Relaxed surfaces of Bi12AsO20 (I23)

Miller indices refer to the conventional cell with roughly a = 10.2 Å. A slab's termination, or an adsorbate's site, needn't be the most stable one. Unless it was free, the lattice is the bulk crystal's, which may come from another functional.

A (110) slab (2 As, 24 Bi and 40 O atoms), relaxed in r2SCAN+rVV10:
66
Lattice="8.8207 0 0 -2.9402 8.3162 0 0 0 28.8656" pbc="T T F"
Bi 8.17 0.82 7.43
O 1.233 2.047 7.656
Bi -0.038 3.979 8.072
O 6.658 4.525 8.228
O -2.207 7.764 8.155
O 3.873 0.492 8.307
Bi 2.024 7.04 8.72
O 3.764 8.185 8.851
O 7.967 2.231 9.103
Bi 2.09 0.826 9.246
O 3.494 5.044 9.565
Bi 6.062 5.984 9.571
Bi 5.855 2.382 9.732
O -0.71 6.614 10.008
O 1.814 7.375 10.813
O 3.51 2.599 10.898
O 6.382 4.132 10.907
As 2.951 4.207 10.916
O 1.253 4.178 11.004
O 6.459 1.511 11.599
Bi 0.109 6.38 11.893
Bi 3.73 7.72 11.917
Bi 0.154 2.177 12.2
O 3.549 4.951 12.335
O 2.339 0.033 12.584
O 6.535 6.197 12.73
Bi 5.987 4.199 13.015
Bi 3.683 1.441 13.319
O -0.729 3.67 13.351
O 8.206 0.563 13.533
O 2.347 7.762 13.508
O 1.769 2.511 13.686
Bi 1.982 4.598 14.428
Bi -2.206 7.559 14.437
O 4.718 6.663 15.179
O 3.675 3.767 15.332
O 3.596 0.642 15.358
O 6.643 4.694 15.514
Bi 3.071 8.111 15.546
Bi -0.977 2.886 15.851
O 0.724 4.069 16.135
O 2.191 6.374 16.282
O 0.544 0.838 16.531
Bi 4.941 5.029 16.666
Bi 3.095 1.932 16.949
Bi 0.099 6.388 16.972
O 5.152 2.435 17.266
As 0.042 0.026 17.95
O -2.359 6.733 17.861
O 7.16 0.017 17.968
O 7.649 3.237 17.958
O 3.408 0.011 18.053
O 0.592 5.694 18.857
Bi 6.174 2.156 19.133
O 0.651 0.817 19.301
Bi 0.681 3.552 19.294
Bi 3.022 6.404 19.619
O 5.328 4.097 19.762
O 3.522 2.119 20.014
Bi 3.022 0.096 20.146
O -0.894 3.628 20.637
O 2.113 7.974 20.559
O 2.175 4.665 20.711
Bi 6.704 5.448 20.793
O 4.459 6.003 21.21
Bi 3.93 3.818 21.435

A (111) slab (4 As, 48 Bi and 80 O atoms), relaxed in r2SCAN+rVV10 with the first 59 atoms held:
132
Lattice="14.4041 0 0 7.202 12.4743 0 0 0 25.6848" pbc="T T F"
O 15.246 2.482 10.601
O 8.93 10.504 10.601
O 19.036 11.963 10.601
O 12.676 4.197 10.7
O 18.835 8.879 10.7
O 11.701 11.872 10.7
As 14.404 8.316 11.333
Bi 8.278 2.261 11.461
Bi 13.329 2.26 11.463
Bi 5.022 4.175 11.461
Bi 8.307 6.038 11.461
Bi 20.186 10.413 11.463
Bi 9.697 12.275 11.463
O 7.202 4.158 11.883
O 14.404 6.714 11.9
O 13.017 9.117 11.9
O 15.792 9.117 11.9
O 6.36 1.523 11.957
O 9.905 4.746 11.957
O 5.341 6.205 11.957
O 16.974 4.683 12.076
Bi 11.909 5.6 12.083
Bi 18.004 7.513 12.083
O 9.973 7.907 12.076
Bi 13.299 11.835 12.083
O 16.265 12.359 12.076
O 0 0 12.574
O 14.404 3.29 13.11
O 10.051 10.829 13.11
O 18.757 10.829 13.11
Bi 10.804 0.439 13.267
Bi 2.18 2.898 13.267
Bi 8.622 9.137 13.267
O 8.93 2.188 13.541
O 4.632 3.647 13.541
O 8.044 6.64 13.541
O 4.431 0.563 13.64
O 11.701 3.556 13.64
O 5.474 8.355 13.64
As 0 0 14.274
Bi 5.782 2.097 14.403
Bi 9.697 3.959 14.403
Bi 6.127 6.419 14.403
Bi 15.48 6.419 14.402
Bi 12.224 8.333 14.402
Bi 15.509 10.196 14.402
O 1.387 0.801 14.84
O 13.017 0.801 14.84
O 14.404 8.316 14.823
O 7.202 10.872 14.84
O 13.562 5.681 14.897
O 17.107 8.904 14.897
O 12.543 10.363 14.897
Bi 13.299 3.519 15.023
O 16.265 4.042 15.016
O 9.772 8.841 15.016
Bi 19.111 9.758 15.023
Bi 10.802 11.672 15.023
O 17.175 12.065 15.016
O 10.319 2.217 7.23
O 3.962 2.429 7.23
O 7.324 7.828 7.23
Bi 8.586 1.007 7.528
Bi 3.781 4.535 7.528
Bi 9.239 6.932 7.528
O 5.821 0.119 7.77
O 11.39 4.982 7.77
O 4.395 7.373 7.77
As 7.202 4.158 7.891
O 16.181 5.916 7.908
O 11.437 7.977 7.908
O 15.594 11.055 7.908
Bi 12.733 6.465 8.408
Bi 16.843 7.795 8.408
Bi 13.636 10.689 8.408
Bi 12.176 0.103 8.585
Bi 1.203 1.878 8.585
Bi 8.227 10.494 8.585
O 0 0 8.841
O 7.555 2.628 8.753
O 5.7 4.617 8.753
O 8.351 5.229 8.753
Bi 4.73 1.448 8.925
Bi 10.785 3.372 8.925
Bi 6.091 7.654 8.925
O 2.697 0.539 9.107
O 12.588 2.066 9.107
O 6.321 9.869 9.107
O 9.723 0.585 9.272
O 2.847 3.762 9.272
O 9.036 8.128 9.272
O 14.404 8.316 9.638
O 11.636 6.699 10.243
O 17.189 6.728 10.243
O 14.387 11.522 10.243
Bi 15.802 5.024 10.283
Bi 10.854 8.752 10.283
Bi 16.557 11.173 10.283
O 7.202 4.158 15.277
O 10.009 2.494 16.011
O 4.357 2.56 16.011
O 7.24 7.421 16.011
O 5.391 -0.001 16.509
Bi 8.74 0.699 16.499
Bi 3.438 4.556 16.499
O 11.709 4.669 16.509
O 16.094 6.396 16.493
Bi 9.428 7.219 16.499
O 4.506 7.806 16.509
O 11.896 7.813 16.493
O 15.222 10.739 16.493
As 7.202 4.158 16.998
Bi 12.257 0.154 17.171
Bi 1.207 1.783 17.171
Bi 8.142 10.537 17.171
Bi 13.243 6.439 17.33
Bi 16.61 8.25 17.33
Bi 13.359 10.26 17.33
O 2.766 0.5 17.516
O 12.588 2.145 17.516
O 7.065 2.542 17.487
O 8.67 4.848 17.487
O 5.87 5.085 17.487
O 6.252 9.829 17.516
Bi 4.687 1.468 17.811
Bi 10.789 3.325 17.811
Bi 6.13 7.681 17.811
O 14.404 8.316 17.793
O 0 0 17.85
O 10.195 0.604 17.96
O 2.627 3.343 17.96
O 8.784 8.527 17.96

A (411) slab (5 As, 60 Bi and 100 O atoms), relaxed in r2SCAN+rVV10 with the first 87 atoms held:
165
Lattice="14.4041 0 0 -7.202 15.2778 0 0 0 28.9542" pbc="T T F"
O 4.431 2.46 11.566
O 0 12.2 11.645
O -1.861 7.313 11.736
O 4.353 9.159 11.698
O 10.051 9.159 11.698
O -1.728 14.766 11.862
O 6.36 4.341 12.031
O -2.703 11.763 12.045
Bi 5.022 14.028 12.048
O 1.387 1.371 12.121
O 13.017 1.371 12.121
O 4.632 11.882 12.106
O 7.202 13.617 12.146
O 7.202 7.507 12.21
Bi -1.105 10.422 12.386
Bi 8.622 0.06 12.512
Bi -1.075 5.018 12.606
Bi 8.278 5.019 12.607
O 0.842 5.907 12.585
Bi -4.707 11.139 12.641
O 2.57 13.575 12.704
O -4.499 13.706 12.732
O 1.861 10.571 12.888
Bi 10.802 7.548 13.029
O 8.93 2.998 13.102
O 7.202 10.123 13.135
Bi 5.782 2.144 13.249
O 2.771 7.662 13.405
As 7.202 8.488 13.597
Bi -2.495 13.817 13.588
Bi 2.18 3.455 13.711
Bi 3.602 9.576 13.746
Bi -6.097 14.535 13.84
O 0 3.712 14.046
O -2.771 9.251 13.967
O 4.353 0.672 14.098
O 10.051 0.672 14.098
O 5.341 14.103 14.136
O -1.728 6.279 14.262
O 11.701 3.275 14.446
Bi 5.022 5.54 14.449
O -0.842 11.131 14.432
O 4.632 3.395 14.506
O 7.202 5.13 14.547
O 5.815 8.161 14.522
O 8.59 8.161 14.522
O 0 14.297 14.61
Bi 13.299 1.934 14.787
Bi 1.42 6.85 14.913
Bi 9.697 2.651 15.041
Bi 1.075 11.809 15.008
Bi 6.127 11.808 15.007
O 8.044 12.697 14.986
O 2.57 5.087 15.105
O 9.905 5.218 15.133
O 1.861 2.084 15.288
Bi 3.6 14.338 15.429
O 7.202 1.635 15.535
O 1.728 9.788 15.503
Bi -1.42 8.934 15.65
O -4.431 14.452 15.806
As 7.202 0 15.998
Bi -2.495 5.33 15.989
Bi 3.602 1.088 16.146
Bi 9.382 10.245 16.112
Bi 8.307 6.047 16.241
O 11.633 0.763 16.367
O 7.202 10.502 16.446
O 5.341 5.616 16.537
O -2.849 7.462 16.499
O 2.849 7.462 16.499
O 5.474 13.069 16.663
O -0.842 2.644 16.833
O 4.499 10.065 16.847
Bi -2.18 12.33 16.849
O -2.57 10.185 16.907
O 0 11.92 16.948
O -1.387 14.951 16.923
O 1.387 14.951 16.923
O 0 5.809 17.011
Bi 6.097 8.724 17.188
Bi -5.782 13.641 17.314
Bi 1.075 3.322 17.408
Bi 6.127 3.32 17.408
O 8.044 4.209 17.386
Bi 2.495 9.441 17.442
O -4.632 11.877 17.505
O -1.031 6.005 7.639
Bi 0.905 6.685 7.868
Bi 6.39 6.726 7.929
O 8.272 7.492 8.148
O 1.383 4.788 8.513
Bi -1.119 3.849 8.668
O 7.204 5.056 8.896
Bi 9.476 4.987 8.96
O 3.447 2.554 9.056
O 11.231 3.345 9.225
Bi -2.055 7.157 9.593
O 0.083 7.679 9.573
O 5.846 7.805 9.623
O 4.546 5.075 9.711
O -0.083 0.329 9.943
O 6.16 12.609 9.857
Bi 5.989 3.553 10.022
Bi 2.596 4.133 10.114
Bi -0.922 13.794 10.136
Bi 3.892 0.8 10.239
O -1.406 5.263 10.168
Bi 8.477 8.315 10.235
Bi 8.027 13.447 10.182
O 2.681 6.992 10.328
O 9.694 6.591 10.441
O 0.039 3.057 10.475
O 1.049 14.221 10.462
O 8.91 3.808 10.591
O 8.535 11.418 10.923
Bi 6.029 10.755 11.013
O 10.069 0.859 11.158
As 0.005 1.483 11.161
Bi 4.658 7.056 11.207
Bi 10.744 2.753 11.341
Bi 2.083 12.094 11.29
Bi 1.194 7.771 11.538
O 2.773 12.229 17.431
O 9.098 8.79 17.55
O 1.764 1.33 17.934
O 0.149 8.364 17.931
Bi 3.73 6.051 17.966
Bi 13.015 0.587 18.098
O 9.856 6.05 18.067
As -0.124 6.775 18.401
Bi -3.582 7.896 18.522
Bi 4.774 12.163 18.457
O 4.549 7.813 18.592
Bi 1.355 13.181 18.624
Bi 9.156 1.907 18.655
O -2.045 12.919 18.875
O -4.482 14.284 18.929
O 4.496 14.293 18.852
O 7.04 2.086 18.974
O 5.166 4.401 19.039
O -1.633 6.501 19.089
O 7.203 12.699 19.164
O 4.386 1.389 19.313
O 0.117 3.299 19.331
O 11.787 1.683 19.378
Bi 12.059 3.851 19.518
O 1.054 6.189 19.52
Bi -1.443 15.001 19.523
O 9.093 0.079 19.747
Bi 2.162 0.908 19.969
O 9.843 3.504 20.043
Bi 8.976 5.493 20.012
O 14.384 0.013 20.084
O 2.832 12.741 20.184
Bi -3.876 12.78 20.297
O 2.717 3.319 20.434
Bi 4.769 3.1 20.577
As 7.16 13.638 20.585
Bi 3.681 14.559 20.789
Bi 0.669 4.512 20.947
O -2.803 14.399 21.058
O -1.406 4.167 21.326
O 5.728 13.342 21.389
O -5.778 13.44 21.418

A (310) slab (4 As, 48 Bi and 80 O atoms), relaxed in r2SCAN+rVV10 with the first 66 atoms held:
132
Lattice="10.1852 0 0 -5.0926 16.1042 0 0 0 29.0127" pbc="T T F"
O 7.107 5.769 11.622
O 2.538 15.817 11.627
O 6.074 2.6 11.655
O 5.187 11.655 11.777
O -2.538 15.758 11.806
Bi 1.786 1.598 12.12
O 6.456 8.771 12.053
O 3.729 8.949 12.112
Bi 5.315 6.922 12.248
O -2.015 10.937 12.224
O 4.112 4.462 12.275
O -0.094 6.076 12.41
Bi -0.223 12.235 12.414
Bi 8.399 1.457 12.543
Bi 1.785 8.406 12.741
As 5.093 3.221 12.896
Bi -1.785 8.828 12.882
Bi 3.307 13.718 12.91
Bi -3.307 14.14 13.051
Bi 8.399 4.985 13.249
O -0.094 0.366 13.382
Bi 4.87 10.311 13.378
O 4.112 1.98 13.516
Bi 0.223 15.624 13.544
O 3.078 11.609 13.568
Bi 1.786 4.844 13.672
O -1.364 13.597 13.679
O 1.364 13.775 13.739
O 2.555 6.788 13.986
O 0.094 10.891 14.015
O 6.074 3.841 14.137
O 7.107 0.672 14.17
O 7.63 6.729 14.164
O -2.555 9.375 14.848
O -3.078 15.432 14.843
O 6.074 12.263 14.876
O 0.094 5.213 14.997
O 2.555 9.316 15.027
O 1.364 2.329 15.274
O 8.822 2.508 15.333
Bi 1.786 11.26 15.341
O 3.078 4.495 15.444
Bi 0.223 0.48 15.469
O 4.112 14.124 15.496
Bi 4.87 5.793 15.635
O -0.094 15.738 15.631
Bi -1.786 11.119 15.763
Bi 6.878 1.964 15.962
Bi 3.307 2.387 16.103
Bi -1.785 7.276 16.131
As 5.093 12.883 16.117
Bi 1.785 7.698 16.271
Bi -1.786 14.647 16.47
Bi -0.223 3.87 16.598
O -0.094 10.028 16.602
O 4.112 11.642 16.737
O 8.17 5.167 16.789
Bi 5.315 9.182 16.765
O 3.729 7.155 16.9
Bi 1.786 14.507 16.893
O 6.456 7.333 16.96
O 7.647 0.347 17.207
O 5.187 4.449 17.236
O 2.538 0.287 17.385
O -3.078 10.335 17.391
O -4.112 13.504 17.358
Bi 6.943 1.546 7.507
O 7.886 3.408 8.114
O 8.69 0.947 8.545
O 2.343 13.063 8.456
O 2.275 5.94 8.664
O 1.24 9.054 8.708
O 1.264 15.669 8.716
Bi 0.122 13.404 8.848
O -1.605 15.451 8.88
O 5.576 2.195 8.957
Bi -0.315 2.636 9.181
Bi 3.103 7.75 9.23
O -0.699 11.053 9.305
O 5.318 12.787 9.338
Bi 3.097 15.022 9.592
Bi 3.476 11.741 9.684
Bi -3.426 14.821 9.727
Bi 6.77 4.126 9.907
Bi 3.295 4.372 9.933
As 0.208 9.737 9.866
Bi 4.722 0.569 10.165
Bi 0.185 6.118 10.313
O 4.576 6.468 10.323
O 3.044 2.026 10.415
Bi -3.322 11.291 10.446
O -0.786 8.495 10.486
O 8.673 3.612 10.661
O 0.106 1.255 10.793
O 1.397 4.307 10.765
O -2.524 13.245 10.805
O 1.917 7.223 10.933
O 2.652 13.133 11.018
O 1.177 10.321 11.149
O 1.177 5.783 17.864
O 2.652 2.972 17.995
O 1.917 8.881 18.08
O 7.662 2.859 18.208
O 1.397 11.797 18.248
O 0.106 14.849 18.22
O -1.513 12.492 18.352
O -0.786 7.61 18.527
Bi 6.863 4.813 18.567
O 3.044 14.078 18.597
O 4.576 9.636 18.69
Bi 0.185 9.986 18.699
Bi 4.722 15.535 18.848
As 0.208 6.367 19.147
Bi 3.295 11.732 19.08
Bi -3.415 11.978 19.106
Bi 6.759 1.283 19.285
Bi 3.476 4.363 19.329
Bi 3.097 1.082 19.42
O 5.318 3.318 19.674
O -0.699 5.051 19.707
Bi 3.103 8.355 19.782
Bi -0.315 13.468 19.832
O 8.58 0.653 20.133
O 5.576 13.909 20.056
Bi 0.122 2.7 20.165
O 1.264 0.435 20.297
O 1.24 7.05 20.304
O 2.275 10.165 20.348
O -1.496 15.157 20.468
O 2.343 3.041 20.557
O -2.299 12.696 20.898
Bi -3.242 14.558 21.505

A (312) slab (4 As, 48 Bi and 80 O atoms), relaxed in r2SCAN+rVV10 with the first 52 atoms held:
132
Lattice="8.8207 0 0 2.9402 22.0026 0 0 0 26.8417" pbc="T T F"
Bi 9.57 9.01 11.339
O 9.563 12.021 11.292
Bi 8.95 1.359 11.363
O 3.507 16.077 11.445
O 3.507 2.84 11.545
Bi 1.934 13.835 11.508
Bi 3.69 6.527 11.65
O 8.187 7.447 11.677
O 6.623 12.839 11.788
O 1.777 0.034 12.042
Bi 6.008 18.728 12.034
O 5.247 8.526 12.122
Bi 4.874 11.765 12.295
Bi 8.95 5.556 12.452
O 8.088 18.584 12.674
O 2.307 7.601 12.834
O 6.504 15.847 12.758
Bi 8.95 16.659 12.819
Bi 10.754 19.977 12.831
O 8.088 0.523 13.102
O 1.241 3.143 13.119
As 2.94 3.143 13.119
O 6.43 3.143 13.119
O 6.504 5.909 13.185
O 9.444 9.676 13.412
Bi 6.008 1.005 13.547
O 3.507 4.657 13.643
Bi 6.63 8.038 13.645
O 2.208 12.326 13.579
O 10.598 17.91 13.627
O 6.623 20.717 13.554
O 4.717 13.488 13.687
Bi 8.949 11.699 13.775
O 3.682 19.879 14.014
Bi 3.069 9.217 14.085
Bi 3.69 16.868 14.061
O 3.507 1.932 14.167
Bi 4.874 21.693 14.23
O 6.447 10.699 14.267
Bi 6.63 14.385 14.372
O 2.307 15.305 14.399
O 9.563 20.697 14.51
Bi 6.008 4.584 14.756
O 4.717 7.892 14.764
O 8.187 16.384 14.844
Bi 7.814 19.623 15.017
Bi 3.069 13.414 15.174
O 8.088 4.439 15.396
O 6.504 1.703 15.481
Bi 8.95 2.514 15.542
Bi 1.934 5.832 15.553
O 5.247 15.459 15.556
O 0.663 0.364 7.38
Bi 2.697 1.068 7.377
O 2.371 3.109 7.397
Bi 4.719 4.156 7.494
O 3.914 12.406 7.656
O 5.439 6.513 7.812
Bi 3.617 7.45 7.941
O 4.487 9.382 8.009
Bi 3.708 14.508 8.132
O 10.451 20.134 8.069
O 9.424 5.352 8.199
O 6.72 15.842 8.256
O 4.736 2.174 8.38
Bi 6.123 17.804 8.368
O 8.214 18.189 8.432
Bi 6.566 1.083 8.617
O 6.564 4.084 8.676
Bi 9.006 15.812 8.719
Bi 3.528 20.746 8.709
O 3.637 17.119 8.85
Bi 7.607 5.895 8.99
Bi 3.416 11.016 8.994
O 8.13 21.558 9.05
O 3.578 4.988 9.067
Bi 1.731 3.98 9.33
O 2.315 0.69 9.435
O 10.703 14.284 9.361
Bi 9.116 19.679 9.596
O 3.621 7.921 10.023
Bi 5.889 8.87 10.061
O 5.26 10.876 10.125
Bi 7.799 12.165 10.16
O 11.161 21.765 10.156
O 8.155 14.723 10.339
O 10.072 17.161 10.294
As 2.979 17.281 10.38
O 6.23 17.312 10.429
O 6.445 20.018 10.472
O 6.538 1.779 10.69
Bi 5.942 15.124 10.68
O 7.924 4.635 10.842
O 7.736 10.056 10.789
Bi 3.703 0.119 10.859
O 3.63 12.788 10.911
Bi 5.856 3.728 11.02
O 1.764 5.653 11.044
O 3.342 18.8 11.037
O 2.293 8.315 15.841
As 5.827 10.849 15.832
O 4.155 10.988 15.753
O 9.565 13.644 15.845
O 9.111 10.996 15.852
O 3.386 17.579 16.075
Bi 2.98 19.558 16.2
O 1.695 3.779 16.347
O 7.629 21.404 16.337
O 6.456 12.354 16.441
Bi 9.475 15.843 16.363
O 4.94 20.352 16.368
Bi 3.614 2.701 16.477
O 6.487 6.356 16.517
Bi 8.919 8.731 16.461
O 3.731 5.696 16.576
O 2.268 1.17 16.689
O 6.342 9.576 16.803
Bi 4.709 7.554 16.872
O 6.519 17.875 16.946
O 7.632 14.797 17.071
O 9.194 18.378 17.101
O 9.499 6.351 17.237
Bi 8.467 12.495 17.229
Bi 6.541 0.778 17.373
O 7.943 2.554 17.457
Bi 7.893 5.089 17.553
Bi 5.928 15.93 17.563
Bi 6.128 21.486 17.807
O 4.773 1.558 18.072
As 7.807 18.281 18.089
O 7.44 19.736 18.812
O 7.753 16.871 18.995

A (211) slab (3 As, 36 Bi and 60 O atoms), relaxed in r2SCAN+rVV10 with the first 36 atoms held:
99
Lattice="8.8207 0 0 0 14.4041 0 0 0 27.4586" pbc="T T F"
O 0.624 6.36 11.388
Bi 6.008 1.105 11.745
O 6.504 12.543 11.912
Bi 3.069 5.782 11.962
Bi 0.128 8.278 12.127
O 2.208 8.93 12.053
Bi 0.129 13.329 12.126
O 8.088 0.842 12.347
O 4.717 4.353 12.378
O 6.447 7.202 12.421
O 4.717 10.051 12.378
Bi 1.934 2.18 12.764
O 1.777 0 13.155
Bi 6.63 10.802 13.221
O 2.307 11.701 13.421
Bi 3.69 13.299 13.385
O 2.208 4.632 13.512
O 6.623 2.771 13.614
Bi 3.069 9.697 13.825
O 3.682 1.861 13.908
Bi 0.128 5.022 14.04
O 0.549 7.202 14.023
O 4.181 7.202 14.023
As 5.88 7.202 14.023
O 8.187 12.676 14.062
O 0.742 2.57 14.549
Bi 4.874 3.602 14.462
O 0.624 9.905 14.611
O 5.247 11.633 14.587
Bi 7.814 1.42 14.844
O 6.447 5.815 14.824
O 6.447 8.59 14.824
Bi 0.75 11.909 15.465
O 3.564 13.562 15.546
Bi 0.128 8.307 15.903
O 0.624 5.341 16.07
O 6.698 13.155 7.576
Bi 6.015 0.667 7.849
O 8.009 1.44 7.922
Bi 0.199 13.054 7.994
Bi 6.028 6.188 8.058
O 1.334 11.261 8.082
O 1.696 3.019 8.191
O 5.519 8.132 8.406
O 3.705 14.311 8.375
O 7.878 7.082 8.748
Bi 7.73 9.28 8.653
Bi 3.552 3.476 8.97
Bi 0.832 5.944 9.274
O 8.18 4.471 9.354
Bi 0.134 2.375 9.466
O 3.736 10.11 9.462
O 8.118 12.082 9.634
O 1.274 14.245 9.746
Bi 5.983 12.236 9.809
O 6.254 0.047 9.896
O 5.335 5.518 9.922
O 0.634 8.944 9.866
As 2.995 14.355 9.879
Bi 1.88 10.786 10.053
O 6.637 9.712 10.414
O 6.421 2.716 10.508
O 2.38 4.39 10.487
Bi 4.757 8.667 10.529
O 3.329 1.413 10.703
O 3.491 13.065 10.859
Bi 6.654 4.67 11.328
Bi 5.959 13.001 16.125
Bi 3.028 1.081 16.203
O 5.125 1.741 16.24
Bi 3.224 6.064 16.332
O 0.639 0.021 16.42
O 7.652 2.86 16.469
O 7.658 11.539 16.533
O 2.199 7.995 16.626
Bi 5.035 9.357 16.876
O 4.7 7.251 17.295
Bi 0.504 3.755 17.498
O 5.031 4.449 17.645
O 5.261 11.85 17.724
O 7.239 0.064 18.026
Bi 6.058 2.422 18.028
O 6.745 9.126 17.998
O 0.703 9.871 17.98
As 0.091 14.314 18.035
O 3.444 0.044 18.079
O 2.49 5.657 18.318
Bi 6.431 6.089 18.351
Bi 3.171 12.206 18.374
O 3.67 9.734 18.623
Bi 7.732 10.925 18.561
O 0.591 12.819 18.642
O 7.807 4.342 18.749
Bi 2.091 8.447 18.733
O 0.86 1.149 18.937
O 4.018 2.496 19.283
Bi 3.895 4.691 19.617
Bi 2.856 0.717 19.989
O 3.397 13.006 20.247

A (111) slab (4 As, 48 Bi and 80 O atoms), relaxed in r2SCAN+rVV10 with the first 46 atoms held:
132
Lattice="14.4041 0 0 7.202 12.4743 0 0 0 26.8425" pbc="T T F"
O 0 0 11.283
O 14.404 3.29 11.819
O 10.051 10.829 11.819
O 18.757 10.829 11.819
Bi 10.804 0.439 11.976
Bi 2.18 2.898 11.976
Bi 8.622 9.137 11.976
O 4.431 0.563 12.349
O 8.93 2.188 12.25
O 4.632 3.647 12.25
O 11.701 3.556 12.349
O 8.044 6.64 12.25
O 5.474 8.355 12.349
As 0 0 12.983
Bi 5.782 2.097 13.112
Bi 9.697 3.959 13.112
Bi 6.127 6.419 13.112
Bi 15.48 6.419 13.11
Bi 12.224 8.333 13.11
Bi 15.509 10.196 13.11
O 1.387 0.801 13.549
O 13.017 0.801 13.549
O 14.404 8.316 13.532
O 7.202 10.872 13.549
O 13.562 5.681 13.606
O 17.107 8.904 13.606
O 12.543 10.363 13.606
Bi 13.299 3.519 13.732
O 16.265 4.042 13.725
O 9.772 8.841 13.725
Bi 19.111 9.758 13.732
Bi 10.802 11.672 13.732
O 17.175 12.065 13.725
O 7.202 4.158 14.223
O 4.353 2.513 14.759
O 10.051 2.513 14.759
O 7.202 7.448 14.759
Bi 8.622 0.821 14.916
Bi 3.602 4.597 14.916
Bi 9.382 7.056 14.916
O 16.132 6.346 15.19
O 11.834 7.805 15.19
O 15.246 10.798 15.19
O 5.474 0.039 15.289
O 11.633 4.721 15.289
O 4.499 7.714 15.289
O 0 0 6.128
Bi 15.182 1.845 7.137
Bi 8.411 10.878 7.137
Bi 19.62 12.225 7.137
O 1.959 0.255 7.862
O 13.204 1.569 7.862
O 6.443 10.65 7.862
O 14.404 8.316 8.116
O 17.362 6.48 8.855
O 11.335 6.672 8.855
O 14.515 11.796 8.855
Bi 15.712 5.245 9.127
Bi 11.091 8.719 9.127
Bi 16.41 10.984 9.127
O 15.304 2.546 9.236
O 8.957 10.422 9.236
O 18.951 11.981 9.236
O 12.916 4.25 9.391
O 18.67 9.061 9.391
O 11.626 11.638 9.391
As 14.404 8.316 9.742
Bi 13.363 2.311 10.098
Bi 20.125 10.417 10.098
Bi 9.724 12.22 10.098
Bi 8.272 2.22 10.219
Bi 4.989 4.2 10.219
Bi 8.345 6.054 10.219
O 7.202 4.158 10.482
O 14.658 6.755 10.453
O 12.925 8.877 10.453
O 15.629 9.317 10.453
Bi 11.911 5.585 10.583
Bi 18.016 7.523 10.583
Bi 13.286 11.841 10.583
O 6.356 1.567 10.695
O 9.869 4.721 10.695
O 5.381 6.187 10.695
O 16.898 4.66 10.777
O 9.99 7.985 10.777
O 16.324 12.304 10.777
As 7.202 4.158 15.919
Bi 15.491 1.886 16.025
Bi 12.976 6.246 16.044
Bi 16.911 8.115 16.044
Bi 8.292 10.59 16.025
Bi 13.325 10.588 16.044
Bi 19.429 12.472 16.025
O 0 0 16.444
O 7.131 2.541 16.427
O 8.638 4.905 16.427
O 5.837 5.028 16.427
O 2.724 0.55 16.613
O 12.566 2.085 16.613
O 6.316 9.84 16.613
O 9.841 0.517 16.652
Bi 4.866 1.537 16.668
Bi 10.64 3.446 16.668
O 2.729 3.693 16.652
Bi 6.1 7.491 16.668
O 9.036 8.264 16.652
O 14.404 8.316 17.33
O 17.287 6.6 17.584
O 11.476 6.678 17.584
O 14.449 11.671 17.584
Bi 15.801 4.829 17.905
Bi 10.686 8.85 17.905
Bi 16.725 11.27 17.905
O 15.074 2.496 18.111
O 9.029 10.646 18.111
O 19.11 11.806 18.111
O 12.432 4.253 18.308
O 18.909 8.64 18.308
O 11.871 12.056 18.308
Bi 2.68 0.038 18.744
Bi 13.031 2.301 18.744
Bi 5.896 10.134 18.744
As 14.404 8.316 19.011
Bi 11.672 6.106 19.59
O 13.711 6.886 19.617
Bi 17.684 7.055 19.59
O 15.989 8.431 19.617
O 13.512 9.632 19.617
Bi 13.856 11.787 19.59
O 16.773 5.122 19.707
O 10.453 7.861 19.707
O 15.985 11.965 19.707
